Relaxed structures: Cmcm InBr(010) on Fm-3m CaS(100)

4 cells of InBr(010) on 5 of CaS(100), with [001] along [01-3]; the film is strained by −0.1% and −1.0% in the plane and +0.6% along its normal. The learned potential PET-MAD placed the film on the substrate, for up to three pairs of terminations. DFT then relaxed up to 6 Å on each side of the interface, with the rest of the substrate held and the rest of the film rigid, and the same atoms of each slab alone.

The interface (32 Br, 35 Ca, 32 In and 35 S atoms), relaxed in r2SCAN+rVV10:
134
Lattice="4.0193 8.0386 0 -8.0386 4.0193 0 0 0 56" pbc="T T F"
S -2.006 2.008 6.886
S -6.026 6.027 6.886
S -2.006 6.027 6.886
S 2.013 6.027 6.886
S -2.006 10.046 6.886
Ca -4.016 4.017 6.968
Ca 0.003 4.017 6.968
Ca -4.016 8.036 6.968
Ca 0.003 8.036 6.968
Ca -4.016 12.055 6.968
Ca -2.007 2.009 9.726
Ca -6.027 6.028 9.726
Ca -2.007 6.028 9.726
Ca 2.012 6.028 9.726
Ca -2.007 10.047 9.726
S 0 -0.001 9.761
S -4.019 4.019 9.761
S 0 4.019 9.761
S -4.019 8.038 9.761
S 0 8.038 9.761
Ca 0 0 12.584
S -2.01 2.01 12.584
Ca -4.019 4.019 12.584
Ca 0 4.019 12.584
S -6.029 6.029 12.584
S -2.01 6.029 12.584
S 2.01 6.029 12.584
Ca -4.019 8.039 12.584
Ca 0 8.039 12.584
S -2.01 10.048 12.584
S 0 0 15.426
Ca -2.01 2.01 15.426
S -4.019 4.019 15.426
S 0 4.019 15.426
Ca -6.029 6.029 15.426
Ca -2.01 6.029 15.426
Ca 2.01 6.029 15.426
S -4.019 8.039 15.426
S 0 8.039 15.426
Ca -2.01 10.048 15.426
Ca 0 0 18.268
S -2.01 2.01 18.268
Ca -4.019 4.019 18.268
Ca 0 4.019 18.268
S -6.029 6.029 18.268
S -2.01 6.029 18.268
S 2.01 6.029 18.268
Ca -4.019 8.039 18.268
Ca 0 8.039 18.268
S -2.01 10.048 18.268
S -0.002 0.001 21.099
Ca -2.017 2.014 21.114
S -4.017 4.018 21.123
S 0.003 4.018 21.098
Ca -6.019 6.021 21.113
Ca -2.014 6.019 21.113
Ca 2.012 6.027 21.123
S -4.017 8.039 21.1
S 0.001 8.035 21.098
Ca -2.002 10.055 21.115
Ca -0.003 0.007 23.881
S -1.998 2.019 23.944
Ca 0.016 4.004 23.875
S -6.036 6.021 23.939
S -2.017 6.035 23.944
Ca -4.007 8.048 23.883
Ca -0.008 8.029 23.877
S -1.998 10.037 23.942
Ca -4.022 4.014 23.993
S 2.01 6.027 23.971
In -1.074 5.22 26.942
In -5.259 7.034 26.998
In 1.113 9.068 26.97
In -3.064 10.909 27.013
Br -4.007 4.035 27.156
Br -0.09 2.026 27.564
Br -2.097 8.037 27.556
Br 2.006 6.044 27.785
Br -1.064 5.05 30.021
Br -5.096 6.973 30.038
Br 0.93 9.075 30.013
Br -2.994 11.093 30.023
In -0.051 2.017 30.591
In -4.044 4.023 30.625
In 1.961 6.033 30.637
In -2.043 8.026 30.567
In 0.964 4.02 33.176
In -3.055 6.029 33.176
In 2.974 8.039 33.176
In -1.046 10.049 33.176
Br -2.05 3.018 33.779
Br -6.069 5.027 33.779
Br -0.041 7.037 33.779
Br -4.06 9.047 33.779
Br 0.965 4.023 36.166
Br -3.055 6.032 36.166
Br 2.974 8.042 36.166
Br -1.045 10.052 36.166
In -2.055 3.018 36.775
In -6.074 5.027 36.775
In -0.045 7.037 36.775
In -4.065 9.047 36.775
In -1.046 5.024 39.319
In -5.065 7.034 39.319
In 0.964 9.044 39.319
In -3.055 11.053 39.319
Br -0.041 2.013 39.922
Br -4.06 4.022 39.922
Br 1.969 6.032 39.922
Br -2.05 8.042 39.922
Br -1.045 5.027 42.309
Br -5.064 7.037 42.309
Br 0.964 9.047 42.309
Br -3.055 11.056 42.309
In -0.045 2.013 42.918
In -4.065 4.022 42.918
In 1.964 6.032 42.918
In -2.055 8.042 42.918
In 0.962 4.022 45.5
In -3.057 6.032 45.5
In 2.972 8.041 45.5
In -1.048 10.051 45.5
Br -2.05 3.027 46.105
Br -6.069 5.037 46.105
Br -0.04 7.047 46.105
Br -4.059 9.056 46.105
Br 0.958 4.03 48.495
Br -3.062 6.04 48.495
Br 2.967 8.049 48.495
Br -1.052 10.059 48.495
In -2.06 3.018 49.114
In -6.08 5.028 49.114
In -0.051 7.038 49.114
In -4.07 9.047 49.114

The strained slab of Cmcm InBr(010) alone (32 Br and 32 In atoms), relaxed in r2SCAN+rVV10:
64
Lattice="4.0193 8.0386 0 -8.0386 4.0193 0 0 0 35.84" pbc="T T F"
In -1.051 5.018 6.856
In -5.07 7.028 6.856
In 0.959 9.038 6.856
In -3.06 11.047 6.856
Br -0.045 2.013 7.472
Br -4.064 4.022 7.472
Br 1.965 6.032 7.472
Br -2.054 8.042 7.472
Br -1.049 5.027 9.859
Br -5.068 7.037 9.859
Br 0.961 9.046 9.859
Br -3.059 11.056 9.859
In -0.039 2.011 10.463
In -4.059 4.021 10.463
In 1.97 6.03 10.463
In -2.049 8.04 10.463
In 0.964 4.02 13.047
In -3.055 6.029 13.047
In 2.974 8.039 13.047
In -1.046 10.049 13.047
Br -2.05 3.018 13.65
Br -6.069 5.027 13.65
Br -0.041 7.037 13.65
Br -4.06 9.047 13.65
Br 0.965 4.023 16.037
Br -3.055 6.032 16.037
Br 2.974 8.042 16.037
Br -1.045 10.052 16.037
In -2.055 3.018 16.646
In -6.074 5.027 16.646
In -0.045 7.037 16.646
In -4.065 9.047 16.646
In -1.046 5.024 19.19
In -5.065 7.034 19.19
In 0.964 9.044 19.19
In -3.055 11.053 19.19
Br -0.041 2.013 19.793
Br -4.06 4.022 19.793
Br 1.969 6.032 19.793
Br -2.05 8.042 19.793
Br -1.045 5.027 22.18
Br -5.064 7.037 22.18
Br 0.964 9.047 22.18
Br -3.055 11.056 22.18
In -0.045 2.013 22.789
In -4.065 4.022 22.789
In 1.964 6.032 22.789
In -2.055 8.042 22.789
In 0.962 4.022 25.371
In -3.057 6.032 25.371
In 2.972 8.041 25.371
In -1.048 10.051 25.371
Br -2.05 3.027 25.976
Br -6.069 5.037 25.976
Br -0.04 7.047 25.976
Br -4.059 9.056 25.976
Br 0.958 4.03 28.366
Br -3.062 6.04 28.366
Br 2.967 8.049 28.366
Br -1.052 10.059 28.366
In -2.06 3.018 28.985
In -6.08 5.028 28.985
In -0.051 7.038 28.985
In -4.07 9.047 28.985
